Relaxed structures: P-3m1 Sb2Te(0001) on R3m InGaZnO4(11-20)

6 cells of Sb2Te(0001) on 2 of InGaZnO4(11-20), with [1-210] along [1-10-1]; the film is strained by +2.5% and −0.9% in the plane and −1.0% along its normal. The learned potential PET-MAD placed the film on the substrate, for up to three pairs of terminations. DFT then relaxed up to 6 Å on each side of the interface, with the rest of the substrate held and the rest of the film rigid, and the same atoms of each slab alone.

The strained slab of P-3m1 Sb2Te(0001) alone (36 Sb and 18 Te atoms), relaxed in r2SCAN+rVV10:
54
Lattice="1.911 8.5737 0 -11.4659 0 0 0 0 28" pbc="T T F"
Sb -0.823 0.04 6.454
Sb -8.149 1.469 6.454
Sb -4.009 2.897 6.454
Sb 0.132 4.326 6.456
Sb -7.194 5.755 6.453
Sb -3.054 7.185 6.456
Sb -5.7 1.005 7.968
Sb -1.56 2.432 7.967
Sb -8.883 3.861 7.967
Sb -4.745 5.29 7.967
Sb -0.603 6.72 7.967
Sb -7.928 8.148 7.966
Sb -3.243 0.557 10.285
Sb -10.569 1.986 10.284
Sb -6.428 3.415 10.285
Sb -2.288 4.844 10.284
Sb -9.613 6.273 10.284
Sb -5.473 7.702 10.284
Sb -0.791 0.095 11.791
Sb -8.117 1.524 11.791
Sb -3.976 2.953 11.791
Sb 0.164 4.382 11.791
Sb -7.161 5.811 11.791
Sb -3.021 7.239 11.791
Te -5.7 1.027 14.311
Te -1.559 2.456 14.311
Te -8.885 3.885 14.311
Te -4.744 5.314 14.311
Te -0.604 6.743 14.311
Te -7.929 8.172 14.311
Sb -3.252 0.555 15.985
Sb -10.577 1.984 15.985
Sb -6.437 3.413 15.985
Sb -2.296 4.841 15.985
Sb -9.621 6.27 15.985
Sb -5.481 7.699 15.985
Te -0.773 0.112 17.886
Te -8.098 1.541 17.886
Te -3.958 2.97 17.886
Te 0.182 4.399 17.886
Te -7.143 5.827 17.886
Te -3.002 7.256 17.886
Sb -5.631 1.087 19.834
Sb -1.49 2.516 19.834
Sb -8.816 3.945 19.834
Sb -4.676 5.373 19.834
Sb -0.535 6.803 19.834
Sb -7.86 8.231 19.834
Te -3.172 0.628 21.495
Te -10.497 2.057 21.495
Te -6.357 3.486 21.495
Te -2.216 4.915 21.495
Te -9.542 6.344 21.495
Te -5.401 7.773 21.495

The interface (22 Ga, 22 In, 88 O, 36 Sb, 18 Te and 22 Zn atoms), relaxed in r2SCAN+rVV10:
208
Lattice="1.911 8.5737 0 -11.4659 0 0 0 0 48" pbc="T T F"
O -7.577 4.18 6.843
O -1.844 4.18 6.843
O -7.63 7.833 6.873
O -1.897 7.833 6.873
O -5.42 2.14 6.953
O 0.313 2.14 6.953
O -9.683 5.733 6.986
O -3.95 5.733 6.986
In -9.531 3.436 7.101
In -3.798 3.436 7.101
Ga -7.837 6.018 7.114
Ga -2.104 6.018 7.114
Zn -11.1 0.28 7.212
Zn -5.367 0.28 7.212
O -8.553 2 8.513
O -2.82 2 8.513
In -6.665 3.05 8.514
In -0.932 3.05 8.514
O -4.706 8.067 8.482
O 1.027 8.067 8.482
Zn -6.638 8.566 8.495
Zn -0.905 8.566 8.495
Ga -4.809 6.088 8.595
Ga 0.924 6.088 8.595
O -6.696 6.097 8.658
O -0.963 6.097 8.658
O -4.853 4.138 8.827
O 0.88 4.138 8.827
O -5.755 1.94 10.244
O -0.022 1.94 10.244
O -7.678 4.095 10.237
O -1.945 4.095 10.237
O -7.597 8.072 10.207
O -1.864 8.072 10.207
In -9.554 2.963 10.27
In -3.821 2.963 10.27
Ga -7.65 6.053 10.275
Ga -1.917 6.053 10.275
O -9.55 6.177 10.252
O -3.817 6.177 10.252
Zn -9.534 8.552 10.264
Zn -3.801 8.552 10.264
Zn -8.599 0.006 11.9
Zn -2.867 0.006 11.9
O -8.599 1.974 11.9
O -2.867 1.974 11.9
In -6.688 3.033 11.9
In -0.956 3.033 11.9
O -10.51 4.107 11.9
O -4.777 4.107 11.9
O -6.688 6.074 11.9
Ga -4.777 6.055 11.9
O -0.956 6.074 11.9
Ga 0.956 6.055 11.9
O -4.777 8.024 11.9
O 0.956 8.024 11.9
Zn -5.733 0.006 13.555
Zn 0 0.006 13.555
O -5.733 1.974 13.555
O 0 1.974 13.555
In -9.555 3.033 13.555
In -3.822 3.033 13.555
O -7.644 4.107 13.555
O -1.911 4.107 13.555
O -9.555 6.074 13.555
Ga -7.644 6.055 13.555
O -3.822 6.074 13.555
Ga -1.911 6.055 13.555
O -7.644 8.024 13.555
O -1.911 8.024 13.555
Zn -8.599 0.006 15.21
Zn -2.867 0.006 15.21
O -8.599 1.974 15.21
O -2.867 1.974 15.21
In -6.688 3.033 15.21
In -0.956 3.033 15.21
O -10.51 4.107 15.21
O -4.777 4.107 15.21
O -6.688 6.074 15.21
Ga -4.777 6.055 15.21
O -0.956 6.074 15.21
Ga 0.956 6.055 15.21
O -4.777 8.024 15.21
O 0.956 8.024 15.21
Zn -5.733 0.006 16.865
Zn 0 0.006 16.865
O -5.733 1.974 16.865
O 0 1.974 16.865
In -9.555 3.033 16.865
In -3.822 3.033 16.865
O -7.644 4.107 16.865
O -1.911 4.107 16.865
O -9.555 6.074 16.865
Ga -7.644 6.055 16.865
O -3.822 6.074 16.865
Ga -1.911 6.055 16.865
O -7.644 8.024 16.865
O -1.911 8.024 16.865
Zn -8.599 0.006 18.52
Zn -2.867 0.006 18.52
O -8.599 1.974 18.52
O -2.867 1.974 18.52
In -6.688 3.033 18.52
In -0.956 3.033 18.52
O -10.51 4.107 18.52
O -4.777 4.107 18.52
O -6.688 6.074 18.52
Ga -4.777 6.055 18.52
O -0.956 6.074 18.52
Ga 0.956 6.055 18.52
O -4.777 8.024 18.52
O 0.956 8.024 18.52
Ga -7.652 6.052 20.141
Ga -1.918 6.051 20.146
O -0.022 1.947 20.176
O -5.753 1.952 20.171
In -9.553 2.971 20.154
In -3.821 2.971 20.156
O -7.673 4.096 20.183
O -1.94 4.094 20.181
O -9.552 6.163 20.166
O -3.816 6.159 20.161
O -7.61 8.068 20.201
O -1.868 8.061 20.212
Zn -9.54 8.563 20.151
Zn -3.798 8.568 20.153
O -4.832 4.132 21.64
O 0.892 4.128 21.628
O -6.682 6.106 21.745
Ga -4.797 6.084 21.819
O -0.962 6.086 21.764
Ga 0.925 6.077 21.821
Zn -8.545 0.021 21.888
Zn -2.83 0.011 21.919
O -8.574 2.015 21.918
O -2.843 2.001 21.915
In -6.667 3.037 21.894
In -0.944 3.039 21.889
O -4.717 8.063 21.904
O 1.007 8.055 21.914
Zn -11.136 0.276 23.18
Zn -5.426 0.205 23.257
Ga -7.81 6.023 23.288
Ga -2.076 6.019 23.316
O -5.469 2.077 23.438
In -9.53 3.418 23.356
In -3.823 3.393 23.361
O -9.662 5.754 23.427
O -3.919 5.804 23.426
O 0.255 2.125 23.459
O -7.538 4.195 23.549
O -1.86 4.155 23.549
O -7.631 7.866 23.493
O -1.862 7.848 23.561
Te -1.838 0.996 26.033
Te -0.805 5.345 26.127
Te -4.103 8.145 26.142
Te -9.154 2.439 26.217
Te -4.97 3.88 26.159
Te -8.19 6.688 26.293
Sb -4.289 1.458 27.747
Sb -0.197 2.795 27.746
Sb -3.278 5.706 27.749
Sb 0.728 7.198 27.823
Sb -7.58 4.333 27.912
Sb -6.468 8.515 27.906
Te -9.932 4.792 29.747
Te -10.888 0.541 29.791
Te -6.719 1.899 29.81
Te -2.621 3.358 29.764
Te -5.771 6.218 29.772
Te -1.644 7.651 29.8
Sb -1.893 0.936 31.728
Sb -9.218 2.365 31.728
Sb -5.078 3.793 31.728
Sb -0.937 5.222 31.728
Sb -8.263 6.651 31.728
Sb -4.123 8.08 31.728
Te -4.339 1.408 33.404
Te -0.198 2.837 33.404
Te -7.524 4.266 33.404
Te -3.383 5.694 33.404
Te 0.757 7.123 33.404
Te -6.568 8.552 33.404
Sb -10.898 0.475 35.923
Sb -6.757 1.904 35.923
Sb -2.617 3.333 35.923
Sb -9.942 4.762 35.923
Sb -5.802 6.191 35.923
Sb -1.661 7.62 35.923
Sb -1.889 0.938 37.416
Sb -9.215 2.366 37.416
Sb -5.074 3.795 37.416
Sb -0.934 5.224 37.416
Sb -8.259 6.653 37.416
Sb -4.119 8.082 37.416
Sb -4.354 1.392 39.707
Sb -0.214 2.821 39.707
Sb -7.539 4.25 39.707
Sb -3.399 5.679 39.707
Sb 0.742 7.108 39.707
Sb -6.584 8.537 39.707
Sb -10.953 0.422 41.206
Sb -6.813 1.852 41.206
Sb -2.672 3.28 41.206
Sb -9.998 4.709 41.206
Sb -5.857 6.138 41.206
Sb -1.717 7.567 41.206

The strained slab of P-3m1 Sb2Te(0001) alone (36 Sb and 18 Te atoms), relaxed in r2SCAN+rVV10:
54
Lattice="1.911 8.5737 0 -11.4659 0 0 0 0 28" pbc="T T F"
Te -1.847 1.008 6.475
Te -9.172 2.437 6.477
Te -5.031 3.866 6.474
Te -0.892 5.295 6.475
Te -8.216 6.724 6.477
Te -4.075 8.153 6.475
Sb -8.427 0.046 8.132
Sb -4.287 1.476 8.132
Sb -0.148 2.904 8.131
Sb -7.471 4.333 8.132
Sb -3.332 5.763 8.132
Sb 0.808 7.191 8.132
Te -10.915 0.491 10.081
Te -6.775 1.92 10.081
Te -2.635 3.349 10.081
Te -9.96 4.778 10.08
Te -5.819 6.207 10.081
Te -1.679 7.636 10.081
Sb -1.922 0.93 12.019
Sb -9.248 2.359 12.019
Sb -5.107 3.788 12.019
Sb -0.967 5.217 12.019
Sb -8.292 6.646 12.019
Sb -4.152 8.075 12.019
Te -4.368 1.403 13.695
Te -0.227 2.832 13.695
Te -7.553 4.261 13.695
Te -3.412 5.689 13.695
Te 0.728 7.118 13.695
Te -6.597 8.547 13.695
Sb -10.927 0.47 16.215
Sb -6.787 1.899 16.215
Sb -2.646 3.328 16.215
Sb -9.972 4.757 16.215
Sb -5.831 6.186 16.215
Sb -1.691 7.615 16.215
Sb -1.919 0.932 17.707
Sb -9.244 2.361 17.707
Sb -5.104 3.79 17.707
Sb -0.963 5.219 17.707
Sb -8.289 6.648 17.707
Sb -4.148 8.077 17.707
Sb -4.383 1.387 19.998
Sb -0.243 2.816 19.998
Sb -7.569 4.245 19.998
Sb -3.428 5.674 19.998
Sb 0.712 7.103 19.998
Sb -6.613 8.532 19.998
Sb -10.982 0.417 21.497
Sb -6.842 1.846 21.497
Sb -2.701 3.275 21.497
Sb -10.027 4.704 21.497
Sb -5.886 6.133 21.497
Sb -1.746 7.562 21.497
